Relaxed surfaces of SiRu5Hf4 (R-3m)

Miller indices refer to the conventional cell with roughly a = 4.5 Å, c = 27.5 Å. A slab's termination, or an adsorbate's site, needn't be the most stable one. Unless it was free, the lattice is the bulk crystal's, which may come from another functional.

A (1 0 -1 10) slab with Hf2Ru5Si3 beyond the crystal's formula (18 Hf, 25 Ru and 7 Si atoms), relaxed in r2SCAN:
50
Lattice="4.4799 0 0 0 15.8725 0 0 0 24.1714" pbc="T T F"
Hf 0 6.21 7.479
Hf 0 9.698 7.464
Ru 2.24 7.972 7.633
Hf 0 0.111 7.684
Ru 2.24 11.401 7.719
Si 0 3.149 7.812
Ru 2.24 4.556 7.77
Si 0 12.876 7.792
Ru 2.24 14.369 7.844
Ru 2.24 1.687 7.885
Hf 2.24 6.376 9.75
Hf 2.24 9.594 9.72
Si 2.24 0.073 9.824
Ru 0 7.974 9.751
Ru 0 11.208 9.807
Ru 0 1.621 9.911
Ru 0 4.758 9.876
Hf 2.24 12.842 9.854
Ru 0 14.431 9.874
Hf 2.24 3.168 9.953
Hf 0 9.546 12.03
Hf 0 0.125 12.068
Ru 2.24 1.641 12.092
Si 0 3.228 12.086
Ru 2.24 4.815 12.079
Hf 0 6.332 12.103
Ru 2.24 7.932 12.077
Ru 2.24 11.165 12.086
Hf 0 12.783 12.141
Ru 2.24 14.397 12.095
Hf 2.24 3.289 14.219
Ru 0 1.698 14.296
Ru 0 4.836 14.261
Si 2.24 6.384 14.347
Ru 0 7.898 14.297
Hf 2.24 9.487 14.317
Hf 2.24 0.081 14.422
Ru 0 11.121 14.364
Ru 0 14.355 14.42
Hf 2.24 12.735 14.451
Ru 2.24 4.77 16.286
Ru 2.24 7.96 16.327
Ru 2.24 1.901 16.402
Si 0 3.307 16.359
Si 0 9.454 16.38
Hf 0 6.346 16.488
Ru 2.24 10.928 16.452
Ru 2.24 14.357 16.538
Hf 0 0.247 16.693
Hf 0 12.631 16.707

A (1 0 -1 10) slab (20 Hf, 25 Ru and 5 Si atoms), relaxed in r2SCAN:
50
Lattice="4.4799 0 0 0 15.8725 0 0 0 24.1714" pbc="T T F"
Hf 0 9.769 7.446
Hf 0 6.415 7.466
Hf 0 3.148 7.56
Ru 2.24 8.05 7.624
Ru 2.24 4.749 7.698
Ru 2.24 11.393 7.725
Hf 0 15.79 7.681
Si 0 12.803 7.765
Ru 2.24 14.268 7.847
Ru 2.24 1.51 7.852
Hf 2.24 9.593 9.728
Hf 2.24 6.373 9.762
Ru 0 7.983 9.769
Ru 0 11.202 9.824
Si 2.24 0.03 9.855
Ru 0 1.606 9.877
Hf 2.24 3.15 9.9
Ru 0 4.747 9.866
Hf 2.24 12.817 9.88
Ru 0 14.391 9.908
Hf 0 9.544 12.024
Hf 0 0.147 12.06
Ru 2.24 1.666 12.092
Si 0 3.228 12.086
Ru 2.24 4.791 12.079
Hf 0 6.309 12.111
Ru 2.24 7.918 12.079
Ru 2.24 11.165 12.086
Hf 0 12.785 12.148
Ru 2.24 14.411 12.092
Ru 0 1.709 14.305
Hf 2.24 3.307 14.271
Ru 0 4.851 14.294
Si 2.24 6.427 14.317
Ru 0 7.938 14.263
Hf 2.24 9.512 14.291
Ru 0 11.128 14.348
Hf 2.24 0.083 14.409
Hf 2.24 12.736 14.444
Ru 0 14.346 14.402
Ru 2.24 4.947 16.319
Ru 2.24 8.061 16.325
Si 0 9.526 16.406
Ru 2.24 10.936 16.447
Ru 2.24 1.708 16.474
Hf 0 6.539 16.49
Ru 2.24 14.279 16.547
Hf 0 3.309 16.611
Hf 0 0.041 16.705
Hf 0 12.56 16.726

A (1 0 -1 10) slab with Hf4Ru3Si beyond the crystal's formula (40 Hf, 48 Ru and 10 Si atoms), relaxed in r2SCAN:
98
Lattice="8.9598 0 0 0 15.8725 0 0 0 24.1714" pbc="T T F"
Hf 0.006 6.373 7.466
Hf 4.474 6.373 7.466
Hf 0.001 9.694 7.453
Hf 4.479 9.694 7.453
Hf 0.014 3.105 7.562
Hf 4.466 3.105 7.562
Ru 2.24 8.023 7.632
Ru 6.72 8.019 7.631
Ru 2.24 4.716 7.699
Ru 6.72 4.722 7.685
Ru 2.24 11.302 7.744
Ru 6.72 11.32 7.711
Si 0.158 12.688 7.79
Si 4.322 12.688 7.79
Ru 2.24 14.25 7.85
Hf 4.559 15.745 7.784
Hf 8.881 15.745 7.784
Ru 2.24 1.419 7.885
Ru 6.72 1.498 7.899
Hf 6.72 12.979 9.608
Hf 6.72 6.38 9.745
Hf 6.72 9.627 9.742
Hf 2.24 6.367 9.762
Ru 0.002 7.982 9.773
Ru 4.478 7.982 9.773
Hf 2.24 9.577 9.762
Ru 4.497 11.208 9.827
Ru 8.943 11.208 9.827
Ru 4.482 1.594 9.898
Ru 8.958 1.594 9.898
Hf 2.24 3.131 9.895
Hf 6.72 3.171 9.904
Ru 0.003 4.736 9.859
Ru 4.476 4.736 9.859
Hf 2.24 12.794 9.904
Ru 0.017 14.377 9.937
Ru 4.463 14.377 9.937
Si 2.24 15.87 9.895
Si 6.72 0.124 9.976
Ru 6.72 11.194 12.04
Ru 6.72 14.417 12.043
Hf 0.014 0.138 12.087
Hf 4.466 0.138 12.087
Ru 2.24 1.665 12.099
Ru 6.72 1.667 12.09
Si 0 3.228 12.086
Si 4.48 3.228 12.086
Ru 2.24 4.789 12.082
Ru 6.72 4.791 12.072
Hf 4.494 6.319 12.085
Hf 8.946 6.319 12.085
Ru 2.24 7.912 12.128
Ru 6.72 7.929 12.053
Hf 0.025 9.553 12.052
Hf 4.455 9.553 12.052
Ru 2.24 11.135 12.132
Hf 4.505 12.776 12.119
Hf 8.934 12.776 12.119
Ru 2.24 14.4 12.119
Si 2.24 6.333 14.195
Ru 4.497 7.952 14.235
Ru 8.943 7.952 14.235
Ru 4.483 1.721 14.312
Ru 8.956 1.721 14.312
Hf 2.24 3.286 14.268
Hf 6.72 3.326 14.276
Ru 0.002 4.863 14.273
Ru 4.478 4.863 14.273
Si 6.72 6.459 14.277
Hf 6.72 9.535 14.267
Ru 0.017 11.121 14.344
Ru 4.463 11.121 14.344
Hf 2.24 0.076 14.426
Hf 6.72 0.089 14.409
Hf 2.24 12.702 14.429
Hf 6.72 12.752 14.41
Ru 4.482 14.347 14.399
Ru 8.958 14.347 14.399
Hf 2.24 9.35 14.564
Ru 2.24 4.959 16.272
Ru 6.72 5.038 16.286
Ru 6.72 8.079 16.322
Hf 0.079 6.584 16.388
Hf 4.401 6.584 16.388
Si 4.638 9.641 16.381
Si 8.802 9.641 16.381
Ru 6.72 11.027 16.428
Ru 2.24 1.735 16.487
Ru 6.72 1.741 16.472
Ru 2.24 11.009 16.46
Ru 2.24 14.31 16.54
Ru 6.72 14.306 16.539
Hf 4.494 3.352 16.61
Hf 8.945 3.352 16.61
Hf 4.486 0.084 16.706
Hf 8.954 0.084 16.706
Hf 4.481 12.635 16.718
Hf 8.959 12.635 16.718

A (1 0 -1 10) slab with Ru5Si5 beyond the crystal's formula (16 Hf, 25 Ru and 9 Si atoms), relaxed in r2SCAN:
50
Lattice="4.4799 0 0 0 15.8725 0 0 0 24.1714" pbc="T T F"
Hf 0 6.252 7.51
Hf 0 0.159 7.66
Ru 2.24 8.045 7.714
Ru 2.24 11.225 7.718
Si 0 3.194 7.795
Ru 2.24 4.612 7.784
Si 0 9.426 7.789
Si 0 12.95 7.841
Ru 2.24 14.384 7.831
Ru 2.24 1.707 7.876
Hf 2.24 9.602 9.745
Si 2.24 0.076 9.81
Hf 2.24 6.375 9.791
Ru 0 7.949 9.819
Ru 0 11.19 9.778
Hf 2.24 12.81 9.794
Ru 0 1.64 9.893
Hf 2.24 3.18 9.945
Ru 0 4.775 9.887
Ru 0 14.441 9.853
Hf 0 0.137 12.034
Ru 2.24 1.65 12.078
Si 0 3.228 12.086
Ru 2.24 4.807 12.094
Hf 0 6.32 12.137
Ru 2.24 7.933 12.119
Hf 0 9.547 12.072
Ru 2.24 11.165 12.086
Hf 0 12.782 12.1
Ru 2.24 14.396 12.052
Hf 2.24 3.276 14.227
Ru 0 1.682 14.284
Ru 0 4.816 14.278
Ru 0 7.889 14.319
Hf 2.24 0.082 14.38
Si 2.24 6.381 14.362
Hf 2.24 9.519 14.378
Ru 0 11.139 14.394
Hf 2.24 12.727 14.426
Ru 0 14.38 14.352
Ru 2.24 4.75 16.295
Ru 2.24 7.945 16.34
Si 0 9.379 16.33
Ru 2.24 1.844 16.387
Si 0 3.262 16.377
Si 0 12.903 16.382
Hf 0 6.298 16.511
Ru 2.24 11.104 16.454
Ru 2.24 14.284 16.457
Hf 0 0.205 16.661

A (1 0 -1 10) slab with Hf10Ru10 beyond the crystal's formula (42 Hf, 50 Ru and 8 Si atoms), relaxed in r2SCAN:
100
Lattice="4.4799 0 0 0 31.745 0 0 0 24.1714" pbc="T T F"
Hf 0 25.418 7.314
Hf 0 22.145 7.398
Hf 0 28.683 7.369
Ru 2.24 23.777 7.527
Ru 2.24 27.069 7.51
Hf 0 0.134 7.641
Hf 0 3.304 7.573
Hf 0 6.525 7.559
Hf 0 9.815 7.581
Hf 0 18.925 7.556
Hf 0 15.724 7.745
Ru 2.24 20.521 7.665
Ru 2.24 30.34 7.694
Ru 2.24 1.66 7.825
Ru 2.24 4.864 7.76
Ru 2.24 8.121 7.755
Ru 2.24 11.402 7.87
Si 0 12.778 7.889
Ru 2.24 17.313 7.882
Ru 2.24 14.227 7.955
Hf 2.24 25.424 9.597
Ru 0 27.044 9.646
Hf 2.24 22.19 9.702
Ru 0 23.795 9.676
Hf 2.24 28.684 9.666
Si 2.24 0.082 9.789
Ru 0 20.57 9.835
Ru 0 30.285 9.756
Ru 0 1.688 9.863
Hf 2.24 3.225 9.92
Ru 0 4.813 9.937
Hf 2.24 6.435 9.869
Ru 0 8.032 9.913
Hf 2.24 9.623 9.892
Si 2.24 15.885 9.927
Ru 0 17.443 9.914
Hf 2.24 18.979 9.9
Ru 0 11.214 9.984
Hf 2.24 12.819 10.024
Ru 0 14.377 10.013
Hf 0 25.408 11.882
Ru 2.24 27.025 11.917
Ru 2.24 30.263 11.934
Hf 0 0.117 11.956
Ru 2.24 1.649 12.035
Ru 2.24 20.658 12.049
Hf 0 22.172 12.043
Ru 2.24 23.779 11.969
Hf 0 28.638 11.96
Si 0 3.228 12.086
Ru 2.24 4.807 12.137
Hf 0 16.029 12.129
Ru 2.24 17.543 12.123
Si 0 19.101 12.086
Hf 0 6.34 12.215
Ru 2.24 7.939 12.237
Hf 0 9.563 12.212
Ru 2.24 14.422 12.203
Ru 2.24 11.177 12.254
Hf 0 12.794 12.29
Hf 2.24 25.382 14.148
Ru 0 1.644 14.234
Si 2.24 22.317 14.245
Ru 0 23.825 14.158
Ru 0 26.987 14.187
Hf 2.24 0.022 14.302
Hf 2.24 3.232 14.251
Ru 0 4.769 14.308
Ru 0 17.632 14.336
Hf 2.24 19.222 14.271
Ru 0 20.759 14.257
Hf 2.24 28.578 14.279
Ru 0 30.17 14.258
Si 2.24 6.375 14.383
Ru 0 7.916 14.416
Hf 2.24 9.518 14.505
Ru 0 11.158 14.526
Ru 0 14.407 14.496
Hf 2.24 16.012 14.47
Hf 2.24 12.777 14.574
Ru 2.24 23.974 16.217
Ru 2.24 4.797 16.346
Ru 2.24 20.888 16.29
Si 0 25.423 16.283
Ru 2.24 26.799 16.302
Ru 2.24 1.592 16.411
Hf 0 22.477 16.426
Ru 2.24 30.08 16.417
Hf 0 6.323 16.531
Ru 2.24 7.862 16.478
Ru 2.24 17.681 16.506
Hf 0 3.152 16.599
Ru 2.24 14.424 16.645
Hf 0 19.277 16.615
Hf 0 28.387 16.591
Hf 0 31.676 16.612
Ru 2.24 11.133 16.662
Hf 0 9.519 16.803
Hf 0 16.057 16.773
Hf 0 12.784 16.857

A (1 0 -1 10) slab with Hf4Ru4Si2 beyond the crystal's formula (44 Hf, 54 Ru and 12 Si atoms), relaxed in r2SCAN:
110
Lattice="4.4799 0 0 0 31.745 0 0 0 28.6702" pbc="T T F"
Hf 0 9.638 7.52
Hf 0 6.403 7.689
Ru 2.24 7.971 7.735
Ru 2.24 11.264 7.794
Si 0 12.522 7.884
Hf 2.24 13.004 9.663
Hf 2.24 25.434 9.697
Hf 2.24 28.795 9.656
Hf 2.24 3.143 9.818
Hf 2.24 6.335 9.823
Ru 0 7.97 9.846
Hf 2.24 9.595 9.83
Hf 2.24 22.166 9.812
Ru 0 27.075 9.845
Ru 0 4.806 9.915
Ru 0 11.168 9.885
Ru 0 14.468 9.907
Hf 2.24 18.931 9.938
Ru 0 23.764 9.938
Ru 0 30.437 9.919
Si 2.24 0.114 9.959
Ru 0 1.604 10.012
Si 2.24 15.958 10.042
Ru 0 17.379 10.109
Ru 0 20.516 10.111
Hf 0 28.628 11.934
Si 0 3.185 12.004
Hf 0 12.787 12.044
Hf 0 25.402 11.993
Ru 2.24 27.012 11.989
Ru 2.24 30.236 12.013
Hf 0 0.117 12.051
Ru 2.24 1.692 12.066
Ru 2.24 4.736 12.062
Hf 0 9.543 12.133
Ru 2.24 11.165 12.103
Ru 2.24 14.397 12.128
Si 0 19.062 12.124
Ru 2.24 20.628 12.134
Hf 0 22.176 12.149
Ru 2.24 23.774 12.108
Hf 0 6.295 12.161
Ru 2.24 7.903 12.155
Hf 0 15.983 12.159
Ru 2.24 17.549 12.174
Hf 2.24 3.301 14.239
Hf 2.24 28.582 14.236
Hf 2.24 0.072 14.331
Ru 0 1.695 14.278
Ru 0 4.831 14.326
Si 2.24 6.389 14.335
Ru 0 7.948 14.344
Hf 2.24 12.707 14.339
Hf 2.24 19.179 14.327
Ru 0 20.697 14.348
Si 2.24 22.262 14.335
Ru 0 23.827 14.322
Hf 2.24 25.345 14.344
Ru 0 26.956 14.304
Ru 0 30.199 14.28
Hf 2.24 9.477 14.431
Ru 0 11.084 14.393
Ru 0 14.324 14.39
Hf 2.24 15.941 14.434
Ru 0 17.568 14.367
Hf 0 3.236 16.537
Ru 2.24 4.875 16.515
Hf 0 6.483 16.509
Hf 0 22.348 16.521
Ru 2.24 23.896 16.536
Si 0 25.462 16.547
Ru 2.24 26.975 16.496
Hf 0 28.54 16.511
Ru 2.24 30.126 16.542
Ru 2.24 1.614 16.567
Ru 2.24 8.043 16.608
Ru 2.24 11.087 16.604
Hf 0 12.661 16.62
Ru 2.24 20.75 16.563
Hf 0 31.737 16.626
Si 0 9.594 16.666
Ru 2.24 14.287 16.657
Hf 0 15.896 16.736
Ru 2.24 17.511 16.681
Hf 0 19.122 16.678
Ru 0 24.008 18.559
Ru 0 27.145 18.561
Si 2.24 28.565 18.629
Ru 0 11.174 18.658
Si 2.24 12.665 18.711
Ru 0 20.76 18.732
Hf 2.24 25.593 18.732
Ru 0 1.611 18.785
Hf 2.24 3.184 18.84
Ru 0 4.809 18.825
Hf 2.24 6.444 18.847
Ru 0 7.973 18.755
Ru 0 14.087 18.751
Ru 0 17.448 18.826
Ru 0 30.056 18.763
Hf 2.24 9.636 18.853
Hf 2.24 22.358 18.858
Hf 2.24 15.728 19.014
Hf 2.24 19.089 18.973
Hf 2.24 31.519 19.007
Si 0 0.257 20.787
Ru 2.24 1.514 20.876
Ru 2.24 4.807 20.936
Hf 0 6.376 20.981
Hf 0 3.141 21.15

A (1 0 -1 10) slab with Hf2Ru10Si8 beyond the crystal's formula (14 Hf, 25 Ru and 11 Si atoms), relaxed in r2SCAN:
50
Lattice="4.4799 0 0 0 15.8725 0 0 0 24.1714" pbc="T T F"
Hf 0 3.048 7.579
Ru 2.24 8.004 7.691
Ru 2.24 11.226 7.721
Si 0 0.147 7.816
Ru 2.24 4.798 7.756
Si 0 6.147 7.801
Si 0 9.605 7.821
Si 0 12.939 7.885
Ru 2.24 14.548 7.895
Ru 2.24 1.38 7.976
Hf 2.24 6.386 9.742
Hf 2.24 9.598 9.722
Ru 0 7.964 9.767
Ru 0 11.213 9.796
Hf 2.24 12.843 9.781
Ru 0 1.629 9.927
Hf 2.24 3.15 9.902
Ru 0 4.725 9.861
Ru 0 14.492 9.865
Si 2.24 0.043 10.017
Hf 0 0.15 12.091
Ru 2.24 1.665 12.11
Si 0 3.228 12.086
Ru 2.24 4.792 12.062
Hf 0 6.307 12.08
Ru 2.24 7.923 12.08
Hf 0 9.546 12.06
Ru 2.24 11.165 12.086
Hf 0 12.783 12.111
Ru 2.24 14.406 12.092
Ru 0 4.828 14.244
Si 2.24 6.413 14.154
Ru 0 1.731 14.31
Hf 2.24 3.307 14.269
Ru 0 7.837 14.306
Hf 2.24 0.071 14.429
Hf 2.24 9.486 14.39
Ru 0 11.116 14.376
Hf 2.24 12.731 14.449
Ru 0 14.365 14.405
Ru 2.24 5.077 16.195
Ru 2.24 7.781 16.277
Si 0 9.39 16.286
Si 0 0.309 16.371
Ru 2.24 1.658 16.416
Si 0 6.31 16.355
Si 0 12.724 16.35
Ru 2.24 11.103 16.451
Ru 2.24 14.325 16.481
Hf 0 3.409 16.592

A (1 0 -1 10) slab with Hf4Ru4Si2 beyond the crystal's formula (44 Hf, 54 Ru and 12 Si atoms), relaxed in r2SCAN:
110
Lattice="4.4799 0 0 0 31.745 0 0 0 26.4208" pbc="T T F"
Hf 0 9.591 7.428
Hf 0 6.321 7.49
Hf 0 25.662 7.533
Hf 0 3.09 7.592
Ru 2.24 7.955 7.642
Ru 2.24 4.691 7.732
Ru 2.24 11.243 7.683
Hf 0 22.355 7.673
Ru 2.24 23.908 7.73
Hf 0 31.615 7.729
Si 0 12.502 7.758
Ru 2.24 27.246 7.808
Si 0 28.64 7.824
Ru 2.24 1.467 7.889
Ru 2.24 30.097 7.903
Hf 2.24 13.027 9.523
Hf 2.24 9.592 9.733
Hf 2.24 6.352 9.791
Ru 0 7.958 9.787
Ru 0 11.173 9.769
Ru 0 14.505 9.781
Hf 2.24 19.028 9.785
Hf 2.24 22.21 9.812
Ru 0 23.847 9.844
Hf 2.24 25.447 9.829
Si 2.24 -0.003 9.891
Ru 0 1.576 9.914
Hf 2.24 3.123 9.934
Ru 0 4.721 9.907
Si 2.24 16.013 9.919
Ru 0 20.685 9.894
Ru 0 27.046 9.912
Ru 0 17.458 9.97
Hf 2.24 28.661 9.956
Ru 0 30.226 9.964
Hf 0 12.815 11.903
Hf 0 9.561 12.033
Ru 2.24 11.187 11.982
Ru 2.24 14.431 11.987
Hf 0 16.026 12.014
Ru 2.24 17.589 12.033
Si 0 19.062 11.973
Ru 2.24 20.596 12.029
Hf 0 0.117 12.088
Ru 2.24 1.643 12.134
Si 0 3.217 12.125
Ru 2.24 4.785 12.12
Hf 0 6.325 12.134
Ru 2.24 7.931 12.097
Hf 0 25.38 12.136
Hf 0 22.134 12.174
Ru 2.24 23.747 12.16
Ru 2.24 27 12.18
Hf 0 28.62 12.229
Ru 2.24 30.248 12.153
Hf 2.24 12.743 14.192
Ru 0 14.363 14.241
Hf 2.24 19.228 14.247
Ru 0 1.687 14.324
Hf 2.24 3.293 14.286
Ru 0 4.832 14.301
Si 2.24 6.401 14.296
Ru 0 7.974 14.286
Hf 2.24 9.501 14.333
Ru 0 11.115 14.268
Hf 2.24 15.982 14.285
Ru 0 17.615 14.261
Hf 2.24 0.057 14.388
Ru 0 20.767 14.392
Si 2.24 22.3 14.448
Ru 0 23.774 14.388
Hf 2.24 25.337 14.407
Ru 0 26.931 14.433
Ru 0 30.175 14.439
Hf 2.24 28.548 14.518
Ru 2.24 4.897 16.514
Hf 0 6.495 16.487
Ru 2.24 8.042 16.507
Si 0 9.621 16.53
Ru 2.24 11.136 16.457
Hf 0 12.701 16.465
Ru 2.24 14.317 16.508
Ru 2.24 20.678 16.526
Ru 2.24 23.904 16.451
Si 0 25.35 16.502
Ru 2.24 1.66 16.634
Hf 0 3.266 16.63
Hf 0 15.916 16.592
Ru 2.24 17.516 16.577
Hf 0 19.153 16.609
Hf 0 22.335 16.636
Ru 2.24 26.857 16.64
Hf 0 0.026 16.688
Ru 2.24 30.19 16.652
Hf 0 28.336 16.898
Ru 0 8.15 18.531
Ru 0 11.265 18.517
Si 2.24 12.722 18.597
Ru 0 14.117 18.613
Ru 0 4.927 18.689
Hf 2.24 9.747 18.692
Ru 0 17.454 18.691
Hf 2.24 19.008 18.747
Si 2.24 28.86 18.663
Ru 0 30.12 18.738
Ru 0 1.663 18.778
Hf 2.24 6.528 18.829
Hf 2.24 3.297 18.931
Hf 2.24 15.701 18.887
Hf 2.24 0.026 18.993

A (1 0 -1 10) slab with Hf2Ru2Si2 beyond the crystal's formula (42 Hf, 52 Ru and 12 Si atoms), relaxed in r2SCAN:
106
Lattice="4.4799 0 0 0 31.745 0 0 0 28.6702" pbc="T T F"
Hf 0 9.729 7.715
Ru 2.24 11.266 7.841
Si 0 12.609 7.943
Hf 2.24 28.784 9.645
Hf 2.24 6.356 9.731
Hf 2.24 12.988 9.716
Hf 2.24 25.423 9.689
Hf 2.24 9.537 9.849
Hf 2.24 22.157 9.809
Ru 0 27.063 9.839
Si 2.24 0.095 9.944
Hf 2.24 3.123 9.86
Ru 0 8.041 9.855
Ru 0 11.182 9.9
Ru 0 14.438 9.914
Hf 2.24 18.926 9.943
Ru 0 23.755 9.935
Ru 0 30.418 9.912
Ru 0 1.583 10.02
Ru 0 4.731 10.025
Si 2.24 15.956 10.06
Ru 0 17.368 10.116
Ru 0 20.507 10.113
Hf 0 28.62 11.925
Hf 0 0.109 12.044
Si 0 3.202 12.013
Hf 0 25.396 11.986
Ru 2.24 27.006 11.983
Ru 2.24 30.231 12.008
Ru 2.24 1.688 12.075
Ru 2.24 4.779 12.052
Hf 0 6.307 12.113
Hf 0 9.522 12.148
Ru 2.24 11.152 12.105
Hf 0 12.781 12.08
Ru 2.24 14.393 12.143
Si 0 19.062 12.131
Ru 2.24 20.623 12.136
Hf 0 22.172 12.148
Ru 2.24 23.769 12.104
Ru 2.24 7.875 12.153
Hf 0 15.985 12.169
Ru 2.24 17.544 12.181
Hf 2.24 3.319 14.224
Hf 2.24 28.58 14.225
Hf 2.24 0.076 14.316
Ru 0 1.7 14.263
Ru 0 4.84 14.307
Si 2.24 6.389 14.335
Hf 2.24 19.181 14.333
Si 2.24 22.262 14.335
Ru 0 23.826 14.32
Hf 2.24 25.343 14.337
Ru 0 26.953 14.298
Ru 0 30.198 14.272
Ru 0 7.939 14.363
Hf 2.24 9.459 14.446
Ru 0 11.079 14.407
Hf 2.24 12.703 14.354
Ru 0 14.325 14.398
Hf 2.24 15.944 14.445
Ru 0 17.57 14.372
Ru 0 20.698 14.35
Hf 0 3.256 16.523
Ru 2.24 4.903 16.518
Hf 0 22.352 16.523
Ru 2.24 23.9 16.534
Si 0 25.462 16.539
Ru 2.24 26.979 16.489
Hf 0 28.539 16.501
Ru 2.24 30.131 16.527
Hf 0 -0.002 16.591
Ru 2.24 1.626 16.566
Hf 0 6.472 16.557
Ru 2.24 8 16.618
Ru 2.24 11.09 16.595
Hf 0 12.67 16.626
Ru 2.24 20.755 16.566
Si 0 9.577 16.657
Ru 2.24 14.293 16.663
Hf 0 15.904 16.745
Ru 2.24 17.518 16.687
Hf 0 19.128 16.684
Ru 0 8.047 18.645
Ru 0 11.196 18.65
Ru 0 24.017 18.557
Ru 0 27.155 18.555
Si 2.24 28.567 18.61
Si 2.24 12.684 18.726
Ru 0 20.769 18.735
Hf 2.24 25.598 18.727
Ru 0 1.596 18.77
Hf 2.24 3.241 18.821
Ru 0 4.738 18.815
Hf 2.24 9.656 18.811
Ru 0 14.106 18.758
Ru 0 17.461 18.831
Ru 0 30.086 18.756
Hf 2.24 6.423 18.939
Hf 2.24 22.366 18.862
Hf 2.24 15.74 19.025
Hf 2.24 19.101 18.981
Hf 2.24 31.536 18.954
Si 0 0.17 20.727
Ru 2.24 1.513 20.829
Hf 0 3.05 20.955

A (1 0 -1 10) slab with Hf2RuSi beyond the crystal's formula (38 Hf, 46 Ru and 10 Si atoms), relaxed in r2SCAN:
94
Lattice="4.4799 0 0 0 31.745 0 0 0 24.1714" pbc="T T F"
Hf 0 22.191 7.433
Hf 0 25.472 7.366
Hf 0 6.455 7.505
Hf 0 9.77 7.573
Hf 0 18.949 7.569
Ru 2.24 23.844 7.574
Ru 2.24 27.164 7.642
Hf 0 3.212 7.709
Ru 2.24 8.067 7.708
Hf 0 15.727 7.745
Ru 2.24 20.555 7.679
Si 0 28.358 7.7
Ru 2.24 4.729 7.751
Ru 2.24 11.368 7.846
Si 0 12.757 7.877
Ru 2.24 14.21 7.939
Ru 2.24 17.323 7.887
Hf 2.24 28.92 9.534
Hf 2.24 22.228 9.725
Ru 0 23.845 9.711
Hf 2.24 25.487 9.663
Ru 0 27.083 9.73
Hf 2.24 6.37 9.795
Ru 0 20.593 9.85
Ru 0 30.436 9.808
Ru 0 1.621 9.907
Hf 2.24 3.101 9.881
Ru 0 4.729 9.87
Ru 0 7.977 9.855
Hf 2.24 9.576 9.88
Si 2.24 15.871 9.914
Ru 0 17.446 9.912
Hf 2.24 18.996 9.908
Si 2.24 0.131 9.955
Ru 0 11.17 9.956
Hf 2.24 12.778 9.997
Ru 0 14.351 9.992
Hf 0 25.454 11.933
Ru 2.24 27.103 11.927
Hf 0 28.705 11.929
Ru 2.24 23.807 12.002
Ru 2.24 30.308 12.01
Hf 0 0.142 12.05
Ru 2.24 1.691 12.117
Si 0 3.228 12.086
Ru 2.24 4.765 12.054
Hf 0 6.315 12.121
Hf 0 16.005 12.108
Ru 2.24 17.531 12.113
Si 0 19.101 12.086
Ru 2.24 20.671 12.058
Hf 0 22.197 12.064
Ru 2.24 7.894 12.162
Hf 0 9.497 12.242
Ru 2.24 11.099 12.244
Hf 0 12.748 12.238
Ru 2.24 14.394 12.169
Si 2.24 6.325 14.217
Ru 0 23.85 14.18
Hf 2.24 25.424 14.174
Ru 0 27.032 14.215
Ru 0 1.728 14.301
Hf 2.24 3.356 14.291
Ru 0 4.836 14.264
Ru 0 17.609 14.322
Hf 2.24 19.205 14.264
Ru 0 20.755 14.259
Si 2.24 22.33 14.257
Hf 2.24 28.626 14.291
Ru 0 30.225 14.316
Hf 2.24 0.087 14.376
Ru 0 7.765 14.364
Ru 0 11.119 14.441
Hf 2.24 15.973 14.446
Hf 2.24 12.714 14.508
Ru 0 14.356 14.46
Hf 2.24 9.282 14.638
Ru 2.24 23.992 16.232
Ru 2.24 20.879 16.284
Si 0 25.445 16.295
Ru 2.24 26.834 16.325
Ru 2.24 1.728 16.42
Hf 0 22.474 16.426
Hf 0 3.244 16.462
Si 0 9.843 16.471
Ru 2.24 11.038 16.529
Ru 2.24 17.646 16.492
Ru 2.24 30.134 16.463
Ru 2.24 14.358 16.598
Hf 0 19.252 16.602
Hf 0 28.432 16.599
Hf 0 0.002 16.667
Hf 0 16.011 16.739
Hf 0 12.73 16.806
